Relaxed surfaces of Hf2TiN3 (I4/mmm)

Miller indices refer to the conventional cell with roughly a = 3.1 Å, c = 13.3 Å. A slab's termination, or an adsorbate's site, needn't be the most stable one. Unless it was free, the lattice is the bulk crystal's, which may come from another functional.

A (001) slab (4 Hf, 6 N and 2 Ti atoms), relaxed in PBEsol:
12
Lattice="3.1269 0 0 0 3.1269 0 0 0 26.0737" pbc="T T F"
N 0 0 7.457
Hf 1.563 1.563 7.646
Ti 0 0 9.745
N 1.563 1.563 9.692
Hf 1.563 1.563 11.839
N 0 0 11.943
N 1.563 1.563 14.131
Hf 0 0 14.235
Ti 1.563 1.563 16.328
N 0 0 16.381
Hf 0 0 18.427
N 1.563 1.563 18.617

A (110) slab (10 Hf, 15 N and 5 Ti atoms), relaxed in PBEsol:
30
Lattice="4.4221 0 0 -2.211 6.6475 0 0 0 23.8442" pbc="T T F"
N 0 2.194 7.433
N 2.211 4.454 7.433
N 2.211 0 7.479
Hf 2.211 2.149 7.581
Hf 0 4.499 7.581
Ti 0 0 7.72
Ti 2.211 0 9.717
Hf 0 2.136 9.714
N 2.211 2.211 9.695
N 0 4.437 9.695
Hf 2.211 4.512 9.714
N 0 0 9.778
Ti 0 0 11.922
N 2.211 0 11.922
Hf 2.211 2.132 11.922
N 0 2.218 11.922
N 2.211 4.43 11.922
Hf 0 4.516 11.922
N 0 0 14.066
Ti 2.211 0 14.127
Hf 0 2.136 14.13
N 2.211 2.211 14.149
N 0 4.437 14.149
Hf 2.211 4.512 14.13
Ti 0 0 16.124
Hf 2.211 2.149 16.263
Hf 0 4.499 16.263
N 2.211 0 16.365
N 0 2.194 16.411
N 2.211 4.454 16.411
